Relaxed structures from a DFT study of interstitial H near the interface of Si4O5N2 on Si(001)

They can include metastable forms and reference structures, such as a clean host or a free molecule. Learned potentials proposed many of the starting structures, and made any amorphous part.

A periodic cell (H7N22O54Si154, charge -1), relaxed in r2SCAN:
237
Lattice="11.5491 0 0 0 11.5491 0 -0.5436 -0.5228 28.8671" pbc="T T T"
O 10.916 7.305 0.162
O 3.308 11.326 0.32
O 0.401 11.351 0.292
Si 10.306 11.424 0.492
Si 9.303 3.854 0.58
O 5.158 6.026 0.591
Si 4.576 7.536 0.65
Si 4.95 11.256 0.631
Si 2.196 3.565 0.651
Si 5.203 3.292 0.835
Si 9.472 7.453 1.006
Si 2.275 7.586 1.01
Si 1.849 11.352 1.117
Si 9.56 1.791 1.806
O 5.559 8.074 1.832
Si 5.474 5.243 2.043
Si 1.788 5.526 2.021
Si 9.55 9.584 1.954
Si 5.486 1.46 2.135
Si 1.834 1.829 2.224
Si 9.374 5.523 2.235
Si 5.534 9.663 2.29
Si 1.817 9.421 2.372
Si 7.584 1.718 3.261
Si 11.35 1.855 3.406
Si 7.388 5.605 3.425
Si 11.399 5.557 3.429
Si 7.617 9.648 3.388
Si 3.645 5.557 3.505
Si 11.335 9.449 3.506
Si 3.692 1.722 3.626
Si 3.685 9.559 3.736
Si 7.492 3.644 4.737
Si 7.494 7.608 4.711
Si 7.582 -0.072 4.814
Si 11.349 7.495 4.814
Si 11.355 11.44 4.775
Si 3.693 3.68 4.915
Si 11.371 3.698 4.856
Si 3.691 7.508 4.877
Si 3.635 11.442 5.045
Si 9.402 7.524 6.143
Si 1.736 3.674 6.234
Si 5.637 3.662 6.217
Si 9.409 3.692 6.165
Si 1.727 7.524 6.189
Si 5.634 7.547 6.188
Si 1.657 11.421 6.242
Si 5.655 11.414 6.209
Si 9.473 11.432 6.192
Si 9.412 5.618 7.547
Si 1.699 9.467 7.532
Si 5.609 9.477 7.547
Si 9.437 9.47 7.515
Si 5.62 1.748 7.582
Si 1.709 1.764 7.598
Si 9.447 1.78 7.57
Si 1.735 5.615 7.579
Si 5.639 5.615 7.555
Si 3.666 1.723 8.892
Si 7.527 1.743 8.941
Si 3.687 5.615 8.919
Si 11.347 5.618 8.934
Si 3.64 9.483 8.864
Si 7.526 9.479 8.913
Si 11.351 9.472 8.908
Si 11.358 1.765 8.959
Si 7.524 5.615 8.955
Si 3.662 3.634 10.232
Si -0.182 -0.174 10.317
Si 3.649 -0.181 10.277
Si 7.518 -0.173 10.326
Si -0.182 3.679 10.298
Si 7.509 3.66 10.278
Si -0.179 7.576 10.279
Si 3.648 7.587 10.251
Si 7.521 7.571 10.283
Si 1.771 3.64 11.623
Si 5.563 3.637 11.598
Si 9.427 3.635 11.619
Si 5.566 7.636 11.603
Si 9.454 7.586 11.626
Si 1.758 -0.187 11.689
Si 5.552 -0.181 11.658
Si 9.451 -0.169 11.694
Si 1.747 7.539 11.652
Si 5.465 5.641 12.79
Si 9.446 5.603 12.848
Si 1.734 5.562 12.944
Si 5.555 1.731 13.021
Si 1.735 1.742 13.06
Si 9.431 1.748 13.068
Si 1.793 9.444 13.08
Si 5.617 9.503 13.105
Si 9.444 9.474 13.085
Si 7.437 5.733 13.982
Si 11.279 5.446 14.272
Si 3.668 5.652 14.284
Si 7.47 1.696 14.405
Si 3.662 1.799 14.441
Si -0.154 9.413 14.421
Si -0.191 1.707 14.456
Si 3.712 9.441 14.521
Si 7.547 9.602 14.523
Si 7.337 3.843 15.292
Si 7.493 7.498 15.518
Si -0.078 7.373 15.554
Si 3.605 3.804 15.741
Si -0.204 -0.241 15.835
Si 3.729 -0.12 15.821
Si -0.274 3.619 15.84
Si 3.756 7.447 15.852
Si 9.435 6.367 16.036
Si 7.622 -0.057 16.095
Si 9.057 3.782 16.79
Si 5.62 4.43 16.795
Si 5.797 6.779 16.932
Si 1.72 6.876 16.932
Si 1.741 0.163 17.035
H 1.737 1.662 17.062
Si 1.705 4.372 17.066
Si 5.563 -0.067 17.332
Si 9.684 -0.058 17.534
N 9.249 5.37 17.476
O 8.258 2.671 17.787
H 10.664 7.996 17.97
O 1.403 7.873 18.225
O 5.319 10.097 18.245
O 6.021 3.933 18.35
N 5.624 1.315 18.464
O 6.287 7.011 18.492
O 10.249 1.133 18.559
Si 6.864 2.573 18.623
O 2.011 3.724 18.56
O 9.534 10.258 18.59
N 10.021 7.719 18.699
Si 9.745 6.064 18.915
Si 1.818 -0.048 19.372
O 11.129 5.368 19.447
O 3.38 8.676 19.642
Si 9.41 8.999 19.606
Si 4.397 9.939 19.595
N 3.528 -0.108 19.668
Si 1.77 8.387 19.709
Si 4.523 1.306 19.828
Si 7.137 7.078 19.87
N 1.05 1.514 19.955
Si 1.936 3.054 20.035
Si 10.874 1.375 20.052
O 7.364 2.336 20.138
N 8.51 5.988 20.095
N 7.79 8.682 20.05
N 1.121 10 20.077
N 3.49 2.536 20.596
O 1.316 7.103 20.673
O 7.548 -0.288 20.841
Si 0.428 5.687 20.798
O 5.395 9.713 20.849
O 10.139 2.567 20.884
H 6.145 6.822 20.917
O 10.631 0.093 20.995
O 1.337 4.303 20.989
O 10.282 9.165 21.014
Si 6.996 9.76 21.1
Si 7.033 1.2 21.265
Si -0.105 10.276 21.267
N 5.353 1.146 21.387
Si 9.012 5.679 21.701
N 10.745 5.878 22.021
H 2.869 0.57 22.138
Si 3.872 1.637 22.104
O 8.608 4.194 22.212
Si 9.248 2.713 22.256
O 7.999 1.684 22.47
O 8.104 6.719 22.555
O 7.3 9.295 22.637
O 0.602 10.454 22.719
Si 7.232 7.829 23.325
O 5.645 7.43 23.375
O 10.181 2.475 23.552
O 3.959 2.085 23.675
H 1.274 4.752 23.726
Si 10.965 6.176 23.707
O 10.826 7.763 24.07
Si 1.032 10.942 24.219
H 7.074 4.409 24.325
N 0.863 5.471 24.306
O 3.232 8.109 24.343
O 2.542 -0.039 24.424
O 9.655 5.557 24.461
O 0.078 0.609 24.68
Si 4.712 7.526 24.693
Si 3.606 1.077 24.944
Si 10.479 1.708 24.94
N 7.842 7.763 24.926
N 7.115 4.967 25.167
N 0.885 9.516 25.152
Si 8.391 6.101 25.319
Si 10.914 8.776 25.34
O 4.942 0.308 25.438
O 4.603 6.04 25.379
O 9.796 9.939 25.413
O 9.2 0.943 25.579
Si 2.202 8.524 25.55
N 5.386 8.633 25.825
O 10.96 2.832 25.984
Si 1.351 5.567 25.962
Si 7.067 8.845 26.04
N 7.281 10.567 26.029
O 3.04 1.977 26.16
Si 5.74 5.158 26.168
O 1.807 7.097 26.212
Si 8.908 11.037 26.23
O 2.487 4.496 26.4
Si 5.948 -0.065 26.671
O 10.873 7.938 26.719
O 2.97 9.394 26.663
N 5.107 3.688 26.801
N 8.874 6.166 26.945
Si 3.41 3.316 27.031
N 0.01 5.28 27.009
Si 4.464 9.112 27.179
O 6.507 1.311 27.324
Si -0.394 3.644 27.357
O 6.299 6.05 27.416
Si 10.461 6.532 27.425
O 7.462 8.394 27.557
O 9.245 11.034 27.82
Si 6.089 2.77 27.939
N 5.111 10.548 27.888
Si 7.632 6.806 27.952
O 0.74 2.849 28.178
O 4.38 7.891 28.218
O 9.914 3.628 28.358
O 7.449 3.466 28.468
H 1.215 7.307 28.521
N 3.198 3.008 28.741

A periodic cell (H7N22O54Si154, net moment 1 μB), relaxed in r2SCAN:
237
Lattice="11.5491 0 0 0 11.5491 0 -0.5436 -0.5228 28.8671" pbc="T T T"
O 10.91 7.296 0.166
O 3.305 11.325 0.315
O 0.4 11.351 0.288
Si 10.307 11.421 0.501
Si 9.298 3.845 0.576
O 5.153 6.025 0.589
Si 4.946 11.255 0.63
Si 2.197 3.559 0.657
Si 4.573 7.535 0.65
Si 5.199 3.285 0.833
Si 9.467 7.451 1.012
Si 2.274 7.587 1.015
Si 1.848 11.352 1.116
Si 9.56 1.788 1.811
O 5.561 8.076 1.827
Si 5.472 5.239 2.039
Si 1.79 5.526 2.022
Si 9.55 9.585 1.962
Si 5.486 1.457 2.137
Si 1.836 1.827 2.229
Si 9.374 5.517 2.233
Si 5.535 9.664 2.287
Si 1.817 9.424 2.376
Si 7.583 1.722 3.262
Si 11.352 1.858 3.41
Si 7.386 5.607 3.421
Si 11.4 5.561 3.429
Si 7.615 9.655 3.392
Si 3.646 5.561 3.505
Si 11.338 9.456 3.514
Si 3.694 1.726 3.629
Si 3.687 9.566 3.737
Si 7.49 3.65 4.737
Si 7.495 7.612 4.709
Si 7.581 -0.064 4.821
Si 11.351 7.5 4.815
Si 11.361 11.448 4.786
Si 3.694 3.687 4.916
Si 11.373 3.703 4.859
Si 3.693 7.514 4.876
Si 3.639 11.448 5.051
Si 9.403 7.534 6.14
Si 9.474 -0.105 6.196
Si 1.74 3.685 6.237
Si 5.638 3.675 6.218
Si 9.408 3.702 6.163
Si 1.73 7.536 6.189
Si 5.635 7.559 6.187
Si 5.654 11.428 6.223
Si 1.665 -0.114 6.256
Si 9.413 5.63 7.54
Si 1.705 9.476 7.539
Si 9.438 9.48 7.511
Si 1.719 1.784 7.614
Si 5.618 1.769 7.595
Si 9.447 1.796 7.571
Si 1.738 5.629 7.577
Si 5.64 5.628 7.552
Si 5.61 9.485 7.553
Si 3.673 1.758 8.926
Si 7.529 1.763 8.946
Si 3.691 5.636 8.918
Si 7.526 5.633 8.949
Si 11.348 5.634 8.927
Si 3.643 9.499 8.878
Si 7.532 9.494 8.912
Si 11.351 9.489 8.907
Si 11.357 1.784 8.96
Si -0.185 -0.155 10.316
Si 3.651 -0.163 10.292
Si 7.514 -0.157 10.324
Si -0.181 3.701 10.298
Si 3.678 3.683 10.267
Si 7.511 3.687 10.28
Si -0.181 7.589 10.273
Si 3.653 7.596 10.259
Si 7.522 7.586 10.281
Si 9.427 3.65 11.618
Si 1.763 3.662 11.637
Si 5.59 3.695 11.637
Si 9.455 7.613 11.625
Si 5.575 7.666 11.61
Si 1.752 -0.163 11.691
Si 5.556 -0.154 11.668
Si 9.446 -0.148 11.687
Si 1.74 7.564 11.651
Si 9.469 5.622 12.841
Si 5.524 5.707 12.858
Si 5.551 1.766 13.021
Si 1.748 5.594 12.961
Si 1.735 1.764 13.065
Si 9.432 1.768 13.061
Si 1.795 9.464 13.075
Si 5.602 9.528 13.114
Si 9.436 9.497 13.077
Si 7.507 5.782 14.054
Si -0.223 5.432 14.249
Si 3.677 5.684 14.326
Si 7.472 1.735 14.39
Si 3.663 1.821 14.441
Si -0.163 9.431 14.398
Si -0.198 1.72 14.451
Si 3.696 9.471 14.531
Si 7.546 9.638 14.522
Si 7.305 3.869 15.299
Si -0.123 7.366 15.514
Si 7.473 7.566 15.602
Si -0.197 -0.231 15.814
Si 3.725 -0.091 15.819
Si 3.598 3.81 15.757
Si -0.274 3.624 15.85
Si 3.706 7.493 15.891
Si 7.618 -0.012 16.061
Si 9.049 3.857 16.749
Si 9.454 7.051 16.691
Si 5.603 4.441 16.816
Si 1.668 6.869 16.937
Si 1.736 0.175 17.03
Si 5.741 6.785 16.96
H 1.707 1.672 17.08
Si 1.693 4.372 17.075
Si 5.577 -0.039 17.301
N 9.263 5.451 17.432
Si 9.675 -0.035 17.475
O 8.304 2.777 17.809
O 5.367 10.106 18.202
H 10.958 7.834 18.334
O 1.259 7.851 18.254
N 5.648 1.335 18.441
O 6.031 3.951 18.369
O 6.265 6.96 18.522
N 9.945 7.653 18.456
O 9.507 10.216 18.473
O 10.228 1.109 18.553
Si 6.892 2.596 18.617
O 1.972 3.715 18.57
Si 9.724 5.945 18.962
Si 1.841 -0.061 19.361
O 11.159 5.424 19.469
O 3.397 8.65 19.508
Si 9.372 8.985 19.492
Si 4.419 9.924 19.526
N 3.556 -0.122 19.621
Si 1.799 8.371 19.701
Si 4.541 1.302 19.801
Si 7.115 7.031 19.892
Si 10.868 1.322 20.044
N 1.046 1.478 19.964
Si 1.93 3.026 20.039
N 7.793 8.638 19.992
O 7.399 2.309 20.12
N 8.507 5.943 20.118
N 1.18 9.98 20.078
N 3.489 2.508 20.58
O 1.364 7.089 20.688
O 7.547 -0.326 20.787
Si 0.463 5.681 20.846
O 10.365 9.037 20.808
O 5.396 9.655 20.79
O 10.599 -0.005 20.926
O 10.152 2.507 20.897
O 1.334 4.278 20.999
H 6.143 6.801 20.957
Si 6.994 9.726 21.057
Si 7.048 1.166 21.236
Si -0.091 10.211 21.216
N 5.369 1.129 21.355
Si 9.021 5.648 21.745
N 10.754 5.869 22.035
H 2.902 0.509 22.099
Si 3.883 1.597 22.086
O 8.615 4.153 22.203
Si 9.252 2.669 22.263
O 8.01 1.629 22.45
O 8.091 6.702 22.542
O 7.314 9.258 22.581
O 0.55 10.39 22.694
Si 7.223 7.814 23.325
O 5.636 7.431 23.366
O 3.955 2.048 23.649
O 10.172 2.462 23.563
Si 10.963 6.167 23.732
H 1.185 4.658 23.784
O 10.814 7.752 24.076
Si 1.013 10.91 24.192
H 7.074 4.378 24.341
N 0.862 5.459 24.312
O 3.227 8.101 24.334
O 2.522 -0.056 24.384
O 9.632 5.543 24.441
O 0.06 0.58 24.636
Si 4.705 7.518 24.693
Si 3.591 1.051 24.929
Si 10.483 1.688 24.949
N 7.837 7.756 24.918
N 0.879 9.499 25.139
N 7.104 4.961 25.166
Si 8.381 6.09 25.325
O 4.923 0.28 25.425
O 4.598 6.032 25.372
Si 10.907 8.766 25.352
O 9.79 9.927 25.422
Si 2.2 8.513 25.546
O 9.205 0.932 25.595
N 5.38 8.625 25.821
O 10.991 2.81 25.978
Si 1.35 5.555 25.973
Si 7.06 8.839 26.038
N 7.274 10.56 26.02
O 3.031 1.964 26.137
Si 5.73 5.149 26.171
O 1.803 7.087 26.205
Si 8.901 11.026 26.243
O 2.481 4.479 26.397
Si 5.936 -0.074 26.663
O 10.877 7.924 26.725
O 2.964 9.39 26.653
N 5.099 3.678 26.795
N 8.872 6.161 26.943
Si 3.405 3.297 27.025
N 0.006 5.266 27.013
Si 4.457 9.107 27.178
O 6.496 1.306 27.303
Si -0.393 3.627 27.36
O 6.295 6.046 27.411
Si 10.459 6.519 27.433
O 7.461 8.387 27.55
O 9.232 11.019 27.831
Si 6.083 2.76 27.936
N 5.104 10.542 27.884
Si 7.628 6.801 27.955
O 0.734 2.838 28.19
O 4.371 7.884 28.211
O 9.896 3.606 28.334
O 7.44 3.457 28.468
H 1.211 7.31 28.526
N 3.194 2.992 28.734

A periodic cell (H7N22O54Si154, net moment 1 μB), relaxed in r2SCAN:
237
Lattice="11.5491 0 0 0 11.5491 0 -0.5436 -0.5228 28.8671" pbc="T T T"
O 10.919 7.292 0.164
O 3.308 11.328 0.319
O 0.4 11.356 0.292
Si 10.306 11.421 0.493
Si 9.301 3.841 0.563
O 5.15 6.024 0.587
Si 4.574 7.535 0.648
Si 4.95 11.253 0.619
Si 2.197 3.559 0.655
Si 5.197 3.282 0.825
Si 9.475 7.449 1.004
Si 2.274 7.588 1.008
Si 1.849 11.354 1.114
Si 9.565 1.79 1.806
O 5.558 8.072 1.833
Si 5.474 5.236 2.032
Si 1.794 5.528 2.018
Si 9.557 9.583 1.954
Si 5.489 1.456 2.133
Si 1.84 1.827 2.231
Si 9.383 5.515 2.222
Si 5.538 9.664 2.279
Si 1.82 9.424 2.369
Si 7.587 1.722 3.257
Si 11.355 1.861 3.408
Si 7.394 5.606 3.409
Si 11.406 5.561 3.423
Si 7.621 9.655 3.38
Si 3.651 5.563 3.499
Si 11.342 9.459 3.507
Si 3.7 1.725 3.627
Si 3.69 9.569 3.729
Si 7.499 3.652 4.726
Si 7.503 7.613 4.694
Si 7.586 -0.065 4.811
Si 11.358 7.502 4.805
Si 11.365 11.45 4.778
Si 3.7 3.689 4.908
Si 11.38 3.706 4.854
Si 3.7 7.517 4.864
Si 3.642 11.448 5.045
Si 9.41 7.537 6.128
Si 1.669 -0.111 6.248
Si 9.479 -0.104 6.187
Si 1.748 3.687 6.23
Si 5.646 3.677 6.205
Si 9.416 3.705 6.157
Si 1.738 7.539 6.178
Si 5.644 7.563 6.171
Si 5.66 11.428 6.212
Si 5.653 5.635 7.535
Si 9.422 5.636 7.533
Si 1.711 9.479 7.53
Si 5.62 9.484 7.544
Si 9.447 9.482 7.504
Si 1.726 1.786 7.605
Si 5.627 1.771 7.579
Si 9.456 1.797 7.563
Si 1.748 5.635 7.57
Si 3.685 1.761 8.909
Si 7.535 1.766 8.931
Si 3.706 5.646 8.899
Si 7.533 5.641 8.936
Si 11.358 5.639 8.919
Si 3.652 9.502 8.865
Si 7.54 9.494 8.903
Si 11.36 9.489 8.899
Si 11.367 1.786 8.95
Si 3.698 3.692 10.239
Si 3.665 7.602 10.248
Si -0.171 -0.154 10.303
Si 3.666 -0.158 10.274
Si 7.523 -0.151 10.308
Si -0.17 3.703 10.287
Si 7.52 3.692 10.257
Si -0.172 7.593 10.271
Si 7.531 7.588 10.275
Si 1.789 3.678 11.611
Si 5.603 3.699 11.617
Si 9.433 3.656 11.597
Si 1.753 7.565 11.65
Si 9.462 7.611 11.624
Si 5.584 7.672 11.61
Si 1.77 -0.16 11.674
Si 5.568 -0.149 11.658
Si 9.454 -0.144 11.666
Si 9.477 5.614 12.838
Si 5.539 5.705 12.844
Si 1.776 1.774 13.035
Si 5.577 1.774 13.007
Si 9.446 1.77 13.04
Si 1.756 5.589 12.962
Si 1.816 9.475 13.066
Si 5.612 9.539 13.114
Si 9.432 9.51 13.058
Si 7.515 5.786 14.044
Si -0.219 5.404 14.242
Si 3.698 5.683 14.307
Si -0.158 9.374 14.336
Si 7.49 1.746 14.379
Si -0.159 1.792 14.364
Si 3.693 1.827 14.429
Si 3.709 9.476 14.537
Si 7.552 9.642 14.517
Si 7.334 3.875 15.297
Si -0.129 7.333 15.495
Si 7.524 7.563 15.59
Si 3.623 3.816 15.744
Si 3.742 -0.073 15.824
Si -0.266 3.6 15.848
Si 3.733 7.481 15.875
Si 7.63 0.013 16.052
Si -0.111 10.655 16.294
Si 9.071 3.879 16.763
Si 5.628 4.455 16.813
Si 9.484 7.111 16.773
H 1.536 1.704 16.884
Si 1.683 6.865 16.917
Si 1.75 0.236 17.024
Si 5.779 6.809 16.956
Si 1.709 4.368 17.056
H 0.051 9.497 17.243
Si 5.59 -0.024 17.328
N 9.299 5.453 17.414
Si 9.63 -0.072 17.548
O 8.312 2.783 17.8
O 5.371 10.133 18.237
O 1.389 7.767 18.26
N 5.652 1.362 18.444
O 6.048 3.968 18.364
N 9.731 7.678 18.417
O 10.242 1.111 18.547
O 1.988 3.708 18.543
O 6.279 6.985 18.515
Si 6.909 2.611 18.626
O 9.222 10.303 18.597
Si 9.695 6.041 18.95
Si 1.852 -0.018 19.361
O 11.136 5.495 19.457
Si 9.315 8.946 19.467
N 3.563 -0.087 19.641
O 3.407 8.687 19.555
Si 4.423 9.956 19.572
Si 1.802 8.382 19.689
Si 4.542 1.339 19.81
Si 7.105 7.026 19.914
N 1.042 1.512 19.966
Si 1.922 3.06 20.034
N 1.171 10.009 20.023
Si 10.866 1.337 20.05
O 7.415 2.304 20.123
N 8.482 5.915 20.125
N 7.756 8.62 20.1
N 3.482 2.546 20.581
O 1.346 7.138 20.717
Si 0.441 5.731 20.823
O 10.354 9.042 20.768
O 7.534 -0.318 20.859
O 10.608 0.012 20.933
O 10.14 2.519 20.899
H 6.102 6.734 20.938
O 5.38 9.705 20.85
O 1.325 4.324 20.964
Si 6.981 9.733 21.123
Si -0.106 10.202 21.172
Si 7.045 1.181 21.26
N 5.364 1.181 21.364
Si 9.009 5.647 21.735
N 10.742 5.872 22.034
H 2.886 0.55 22.097
Si 3.872 1.633 22.087
O 8.612 4.162 22.236
Si 9.25 2.682 22.271
O 8 1.656 22.475
O 8.094 6.703 22.557
O 7.281 9.279 22.662
O 0.557 10.363 22.658
Si 7.221 7.807 23.339
O 5.638 7.4 23.377
O 10.183 2.462 23.563
O 3.942 2.063 23.661
H 1.243 4.719 23.738
Si 10.954 6.161 23.723
O 10.794 7.745 24.074
Si 1.012 10.888 24.152
H 7.073 4.374 24.346
N 0.857 5.46 24.309
O 3.227 8.088 24.337
O 2.518 -0.067 24.37
O 9.643 5.532 24.465
O 0.054 0.553 24.608
Si 4.704 7.506 24.695
Si 3.58 1.043 24.921
Si 10.493 1.672 24.934
N 7.833 7.74 24.936
N 0.877 9.486 25.121
N 7.106 4.948 25.177
Si 8.383 6.08 25.329
Si 10.905 8.757 25.343
O 4.918 0.277 25.419
O 4.593 6.026 25.389
O 9.789 9.918 25.429
Si 2.195 8.503 25.54
O 9.212 0.928 25.593
N 5.377 8.621 25.821
O 11.016 2.781 25.976
Si 1.348 5.548 25.963
Si 7.058 8.832 26.042
N 7.274 10.555 26.024
O 3.028 1.946 26.145
Si 5.731 5.144 26.175
O 1.807 7.078 26.214
Si 8.901 11.022 26.236
O 2.475 4.467 26.394
Si 5.934 -0.077 26.652
O 10.879 7.918 26.722
O 2.956 9.382 26.652
N 5.095 3.671 26.797
Si 3.401 3.286 27.017
N 0.004 5.256 27.008
N 8.87 6.153 26.953
Si 4.451 9.106 27.17
O 6.495 1.3 27.302
Si -0.392 3.615 27.346
O 6.294 6.034 27.423
Si 10.461 6.512 27.427
O 7.451 8.384 27.561
O 9.229 11.021 27.829
Si 6.079 2.752 27.928
N 5.099 10.543 27.877
Si 7.626 6.797 27.954
O 0.723 2.833 28.203
O 4.373 7.892 28.218
O 9.886 3.589 28.31
O 7.429 3.451 28.48
H 1.213 7.308 28.519
N 3.191 2.988 28.733

A periodic cell (H7N22O54Si154, net moment 1 μB), relaxed in r2SCAN:
237
Lattice="11.5491 0 0 0 11.5491 0 -0.5436 -0.5228 28.8671" pbc="T T T"
O 10.91 7.289 0.164
O 0.394 11.347 0.296
O 3.302 11.321 0.32
Si 10.299 11.414 0.496
Si 9.295 3.838 0.565
O 5.144 6.02 0.588
Si 4.569 7.532 0.649
Si 4.944 11.248 0.621
Si 2.193 3.553 0.65
Si 5.194 3.278 0.823
Si 9.465 7.444 1.004
Si 2.269 7.585 1.01
Si 1.844 11.348 1.116
Si 9.558 1.785 1.806
O 5.551 8.068 1.836
Si 5.468 5.232 2.033
Si 1.789 5.522 2.016
Si 9.55 9.577 1.958
Si 5.483 1.452 2.131
Si 1.835 1.823 2.228
Si 9.375 5.511 2.224
Si 5.532 9.66 2.282
Si 1.815 9.42 2.374
Si 7.581 1.717 3.258
Si 11.35 1.856 3.406
Si 7.386 5.602 3.412
Si 11.4 5.556 3.421
Si 7.613 9.65 3.386
Si 3.645 5.557 3.5
Si 11.336 9.453 3.51
Si 3.694 1.721 3.626
Si 3.686 9.564 3.734
Si 7.492 3.647 4.728
Si 7.494 7.607 4.7
Si 7.579 -0.068 4.814
Si 11.352 7.496 4.807
Si 11.359 11.447 4.779
Si 3.695 3.684 4.909
Si 11.376 3.701 4.852
Si 3.694 7.51 4.869
Si 3.637 11.445 5.047
Si 9.403 7.531 6.131
Si 1.664 -0.114 6.25
Si 9.473 -0.106 6.189
Si 1.742 3.681 6.23
Si 5.64 3.671 6.21
Si 9.411 3.7 6.153
Si 1.731 7.533 6.181
Si 5.636 7.554 6.179
Si 5.654 11.426 6.218
Si 5.645 5.625 7.547
Si 9.415 5.626 7.532
Si 1.704 9.474 7.53
Si 5.614 9.481 7.546
Si 9.441 9.478 7.504
Si 1.72 1.782 7.608
Si 5.622 1.768 7.59
Si 9.451 1.797 7.564
Si 1.74 5.626 7.572
Si 3.676 1.758 8.918
Si 7.534 1.765 8.938
Si 3.694 5.633 8.909
Si 7.532 5.628 8.941
Si 11.349 5.629 8.918
Si 3.644 9.498 8.864
Si 7.535 9.49 8.904
Si 11.353 9.486 8.898
Si 11.36 1.783 8.953
Si 3.657 7.597 10.245
Si -0.18 -0.157 10.304
Si 3.657 -0.165 10.277
Si 7.527 -0.154 10.309
Si -0.18 3.697 10.293
Si 3.68 3.683 10.262
Si 7.516 3.686 10.276
Si -0.181 7.585 10.262
Si 7.533 7.579 10.27
Si 5.569 -0.146 11.647
Si 9.433 3.642 11.616
Si 1.767 3.66 11.638
Si 5.59 3.694 11.633
Si 1.74 7.561 11.64
Si 9.46 7.604 11.626
Si 5.584 7.663 11.593
Si 1.758 -0.164 11.676
Si 9.454 -0.157 11.679
Si 9.475 5.612 12.84
Si 5.527 5.715 12.855
Si 5.56 1.766 13.018
Si 1.743 5.598 12.963
Si 1.744 1.757 13.062
Si 9.438 1.756 13.054
Si 1.796 9.464 13.056
Si 5.633 9.531 13.078
Si 9.452 9.491 13.074
Si 7.512 5.775 14.043
Si -0.225 5.434 14.254
Si 3.674 5.677 14.305
Si -0.189 1.697 14.439
Si 7.476 1.721 14.384
Si 3.673 1.821 14.442
Si -0.147 9.413 14.399
Si 3.726 9.473 14.458
Si 7.556 9.622 14.511
Si 7.317 3.857 15.285
Si -0.138 7.357 15.536
Si 7.524 7.546 15.589
Si -0.185 -0.247 15.813
Si 3.742 -0.112 15.803
Si -0.28 3.598 15.833
Si 3.597 3.825 15.757
Si 7.616 -0.021 16.061
Si 3.717 7.672 16.084
Si 9.054 3.851 16.752
Si 5.616 4.446 16.801
Si 9.474 7.075 16.782
Si 1.754 0.151 17.023
H 1.738 1.651 17.039
Si 1.639 6.829 16.958
Si 5.785 6.792 16.955
Si 1.677 4.345 17.074
H 3.504 8.779 17.115
Si 5.577 -0.058 17.326
N 9.284 5.417 17.418
Si 9.675 -0.054 17.479
O 8.29 2.75 17.78
O 6.032 3.949 18.347
O 1.34 7.777 18.277
O 5.387 10.113 18.256
N 5.635 1.339 18.432
N 9.762 7.622 18.421
O 10.233 1.106 18.533
O 6.309 6.95 18.508
O 9.464 10.222 18.466
Si 6.888 2.592 18.61
O 1.966 3.685 18.557
Si 9.699 5.995 18.955
Si 1.836 -0.078 19.363
Si 9.377 8.924 19.43
O 11.132 5.433 19.468
N 3.551 -0.123 19.626
O 3.406 8.647 19.618
Si 4.422 9.921 19.58
Si 1.797 8.345 19.716
Si 4.53 1.304 19.799
Si 7.138 7.044 19.897
Si 10.857 1.306 20.038
N 1.035 1.464 19.955
Si 1.911 3.015 20.038
N 7.792 8.65 20.027
O 7.394 2.308 20.112
N 8.485 5.907 20.133
N 1.172 9.969 20.058
N 3.474 2.507 20.577
O 1.351 7.081 20.723
O 7.551 -0.316 20.808
Si 0.438 5.681 20.833
O 10.361 9.01 20.772
O 5.404 9.687 20.844
O 10.589 -0.022 20.913
O 10.138 2.489 20.893
H 6.137 6.814 20.939
O 1.313 4.27 20.982
Si 7.011 9.73 21.082
Si 7.041 1.171 21.238
Si -0.114 10.18 21.186
N 5.361 1.144 21.35
Si 9.007 5.629 21.74
N 10.74 5.848 22.04
H 2.895 0.509 22.097
Si 3.873 1.599 22.08
O 8.612 4.14 22.233
Si 9.247 2.659 22.264
O 7.994 1.636 22.459
O 8.093 6.681 22.567
O 7.324 9.263 22.617
O 0.532 10.367 22.674
Si 7.229 7.808 23.326
O 5.64 7.423 23.37
O 3.942 2.042 23.65
O 10.177 2.439 23.558
H 1.247 4.714 23.744
Si 10.954 6.151 23.726
O 10.794 7.738 24.072
Si 1.004 10.885 24.165
H 7.071 4.373 24.34
N 0.857 5.455 24.313
O 3.223 8.088 24.336
O 2.513 -0.075 24.373
O 9.642 5.525 24.469
O 0.054 0.552 24.632
Si 4.704 7.509 24.688
Si 3.578 1.035 24.918
Si 10.485 1.667 24.94
N 7.832 7.742 24.929
N 0.873 9.479 25.127
N 7.104 4.946 25.172
Si 8.379 6.078 25.325
Si 10.9 8.75 25.342
O 4.914 0.268 25.421
O 4.595 6.024 25.374
O 9.785 9.913 25.428
Si 2.193 8.499 25.543
O 9.205 0.922 25.598
N 5.374 8.617 25.822
O 10.999 2.786 25.975
Si 1.346 5.546 25.967
Si 7.055 8.828 26.039
N 7.27 10.55 26.023
O 3.026 1.946 26.136
Si 5.727 5.141 26.168
O 1.807 7.074 26.218
Si 8.897 11.015 26.238
O 2.474 4.466 26.395
Si 5.931 -0.083 26.653
O 10.874 7.912 26.721
O 2.954 9.379 26.654
N 5.093 3.668 26.792
Si 3.399 3.283 27.014
N 0.002 5.254 27.011
N 8.864 6.15 26.95
Si 4.449 9.101 27.172
O 6.49 1.296 27.301
Si -0.398 3.614 27.347
O 6.287 6.032 27.418
Si 10.454 6.508 27.427
O 7.448 8.379 27.558
O 9.224 11.011 27.831
Si 6.077 2.75 27.925
N 5.097 10.538 27.88
Si 7.619 6.792 27.951
O 0.721 2.826 28.196
O 4.371 7.887 28.219
O 9.888 3.591 28.321
O 7.429 3.447 28.474
H 1.205 7.309 28.523
N 3.188 2.982 28.729
